Relaxed structures: P42/mnm MgF2(101) on P-31m SrSb2O6(11-20)

2 cells of MgF2(101) on 1 of SrSb2O6(11-20), with [10-1] along [0001]; the film is strained by −0.2% and −2.7% in the plane and +1.1% along its normal. The learned potential PET-MAD placed the film on the substrate, for up to three pairs of terminations. DFT then relaxed up to 6 Å on each side of the interface, with the rest of the substrate held and the rest of the film rigid, and the same atoms of each slab alone.

The interface (64 F, 32 Mg, 42 O, 14 Sb and 7 Sr atoms), relaxed in r2SCAN+rVV10:
159
Lattice="5.3474 0 0 0 9.1558 0 0 0 51.84" pbc="T T F"
O 1.588 1.703 6.632
O 1.588 7.448 6.629
O 1.15 4.577 7.214
Sr 0.118 9.154 7.645
Sb 2.303 3.039 7.696
Sb 2.304 6.115 7.694
O 3.579 4.576 7.96
O 3.697 1.841 8.622
O 3.698 7.312 8.621
O 1.461 2.849 9.456
O 1.457 6.308 9.451
O 1.571 -0.001 9.663
Sr 5.216 4.577 10.218
Sb 2.681 1.53 10.319
Sb 2.68 7.623 10.318
O 3.814 9.153 10.921
O 3.788 2.849 11.319
O 3.786 6.303 11.318
O 1.566 1.726 11.973
O 1.566 7.43 11.973
O 1.566 4.578 12.318
Sr 0 0 12.969
Sb 2.674 3.052 12.969
Sb 2.674 6.104 12.969
O 3.781 4.578 13.619
O 3.781 1.726 13.965
O 3.781 7.43 13.965
O 1.566 2.852 14.616
O 1.566 6.303 14.616
O 1.566 0 14.961
Sb 2.674 1.526 15.612
Sr 0 4.578 15.612
Sb 2.674 7.63 15.612
O 3.781 0 16.262
O 3.781 2.852 16.608
O 3.781 6.303 16.608
O 1.566 1.726 17.259
O 1.566 7.43 17.259
O 1.566 4.578 17.604
Sr 0 0 18.255
Sb 2.674 3.052 18.255
Sb 2.674 6.104 18.255
O 3.781 4.578 18.905
O 3.761 1.703 19.232
O 3.753 7.469 19.21
O 1.579 2.851 19.908
O 1.595 6.286 19.933
O 1.524 9.125 20.316
Sb 2.664 1.495 20.878
Sb 2.709 7.619 20.899
Sr 0.008 4.558 20.962
O 3.791 0.011 21.521
O 3.966 6.422 21.814
O 3.844 2.707 21.909
O 1.532 1.824 22.512
O 1.767 7.45 22.656
O 1.695 4.793 22.788
Sb 2.635 3.226 23.389
Sr 0.128 9.069 23.44
Sb 3.031 6.191 23.566
O 4.049 4.535 23.766
O 3.985 7.457 24.585
O 2.281 2.809 25.167
F 1.937 5.823 25.242
F 1.808 0.164 25.464
F 4.658 0.761 25.54
F 4.828 4.878 26.089
Mg 3.397 8.505 26.3
Mg 0.883 1.62 26.472
Mg 3.393 3.784 26.598
Mg 0.639 6.212 26.649
F 4.635 2.562 27.344
F 1.93 7.482 27.312
F 4.571 7.305 27.362
F 1.873 2.933 27.538
F 3.234 0.344 28.129
F 0.597 0.632 28.198
F 3.231 4.913 28.258
F 0.632 5.342 28.411
Mg 1.773 8.504 29.041
Mg 4.449 1.606 29.059
Mg 4.398 6.262 29.092
Mg 1.766 3.944 29.176
F 2.942 2.579 29.921
F 0.231 2.98 29.924
F 2.879 7.162 29.91
F 0.216 7.608 29.896
F 1.679 0.284 30.833
F 4.342 0.702 30.84
F 1.693 4.84 30.915
F 4.354 5.312 30.854
Mg 2.811 1.646 31.668
Mg 0.138 3.935 31.667
Mg 2.811 6.224 31.668
Mg 0.138 8.513 31.667
F 1.252 2.546 32.452
F 3.923 3.033 32.454
F 1.252 7.124 32.452
F 3.923 7.611 32.454
F 0.076 0.259 33.437
F 2.748 0.746 33.439
F 0.076 4.837 33.437
F 2.748 5.324 33.439
Mg 1.189 1.646 34.223
Mg 3.863 3.935 34.222
Mg 1.189 6.224 34.223
Mg 3.863 8.513 34.222
F 4.977 2.546 35.007
F 2.301 3.033 35.009
F 4.977 7.124 35.007
F 2.301 7.611 35.009
F 3.801 0.259 35.992
F 1.126 0.746 35.994
F 3.801 4.837 35.992
F 1.126 5.324 35.994
Mg 4.914 1.646 36.778
Mg 2.241 3.935 36.778
Mg 4.914 6.224 36.778
Mg 2.241 8.513 36.778
F 3.355 2.546 37.562
F 0.678 3.033 37.564
F 3.355 7.124 37.562
F 0.678 7.611 37.564
F 2.179 0.259 38.547
F 4.851 0.746 38.549
F 2.179 4.837 38.547
F 4.851 5.324 38.549
Mg 3.292 1.646 39.333
Mg 0.618 3.935 39.333
Mg 3.292 6.224 39.333
Mg 0.618 8.513 39.333
F 1.733 2.546 40.118
F 4.404 3.033 40.119
F 1.733 7.124 40.118
F 4.404 7.611 40.119
F 0.576 0.24 41.12
F 3.247 0.759 41.119
F 0.576 4.818 41.12
F 3.247 5.337 41.119
Mg 1.674 1.627 41.899
Mg 4.348 3.952 41.9
Mg 1.674 6.205 41.899
Mg 4.348 8.53 41.9
F 0.088 2.518 42.62
F 2.76 3.061 42.619
F 0.088 7.096 42.62
F 2.76 7.639 42.619
F 4.282 0.225 43.75
F 1.608 0.778 43.75
F 4.282 4.803 43.75
F 1.608 5.356 43.75
Mg 5.338 1.769 44.426
Mg 2.663 3.809 44.424
Mg 5.338 6.347 44.426
Mg 2.663 8.387 44.424
F 3.8 2.505 45.223
F 1.126 3.077 45.224
F 3.8 7.082 45.223
F 1.126 7.655 45.224

The strained slab of P42/mnm MgF2(101) alone (64 F and 32 Mg atoms), relaxed in r2SCAN+rVV10:
96
Lattice="5.3474 0 0 0 9.1558 0 0 0 33.6" pbc="T T F"
F 5.011 0.225 7.085
F 2.337 0.817 7.085
F 5.01 4.803 7.086
F 2.337 5.396 7.086
Mg 0.788 1.543 7.867
Mg 3.461 4.076 7.867
Mg 0.788 6.122 7.867
Mg 3.462 8.654 7.866
F 4.509 2.526 8.543
F 1.833 3.095 8.543
F 4.507 7.102 8.542
F 1.835 7.672 8.543
F 3.369 0.238 9.677
F 0.695 0.804 9.677
F 3.369 4.816 9.677
F 0.695 5.381 9.677
Mg 4.444 1.685 10.392
Mg 1.77 3.935 10.392
Mg 4.444 6.263 10.392
Mg 1.77 8.513 10.392
F 2.858 2.533 11.169
F 0.183 3.087 11.169
F 2.858 7.111 11.169
F 0.183 7.665 11.169
F 1.733 0.245 12.188
F 4.406 0.798 12.188
F 1.733 4.822 12.189
F 4.405 5.375 12.188
Mg 2.82 1.666 12.965
Mg 0.147 3.955 12.965
Mg 2.82 6.244 12.965
Mg 0.147 8.533 12.965
F 1.261 2.566 13.75
F 1.261 7.144 13.75
F 3.932 3.053 13.751
F 3.932 7.631 13.751
F 0.085 0.279 14.735
F 2.757 0.766 14.737
F 0.085 4.857 14.735
F 2.757 5.344 14.737
Mg 1.198 1.666 15.521
Mg 3.872 3.955 15.52
Mg 1.198 6.244 15.521
Mg 3.872 8.533 15.52
F 4.986 2.566 16.305
F 2.31 3.053 16.306
F 4.986 7.144 16.305
F 2.31 7.631 16.306
F 3.81 0.279 17.29
F 1.135 0.766 17.292
F 3.81 4.857 17.29
F 1.135 5.344 17.292
Mg 4.923 1.666 18.076
Mg 2.249 3.955 18.075
Mg 4.923 6.244 18.076
Mg 2.249 8.533 18.075
F 3.364 2.566 18.86
F 0.687 3.053 18.862
F 3.364 7.144 18.86
F 0.687 7.631 18.862
F 2.188 0.279 19.845
F 4.86 0.766 19.847
F 2.188 4.857 19.845
F 4.86 5.344 19.847
Mg 3.301 1.666 20.631
Mg 0.627 3.955 20.63
Mg 3.301 6.244 20.631
Mg 0.627 8.533 20.63
F 1.742 2.566 21.415
F 4.412 3.053 21.417
F 1.742 7.144 21.415
F 4.412 7.631 21.417
F 0.585 0.26 22.418
F 3.255 0.779 22.417
F 0.585 4.838 22.418
F 3.255 5.357 22.417
Mg 1.683 1.648 23.197
Mg 4.357 3.972 23.198
Mg 1.683 6.225 23.197
Mg 4.357 8.55 23.198
F 0.097 2.538 23.918
F 2.769 3.082 23.917
F 0.097 7.116 23.918
F 2.769 7.659 23.917
F 4.291 0.245 25.048
F 1.617 0.798 25.048
F 4.291 4.823 25.048
F 1.617 5.376 25.048
Mg -0.001 1.79 25.724
Mg 2.671 3.829 25.722
Mg -0.001 6.367 25.724
Mg 2.671 8.407 25.722
F 3.809 2.525 26.52
F 1.135 3.097 26.521
F 3.809 7.102 26.52
F 1.135 7.675 26.521
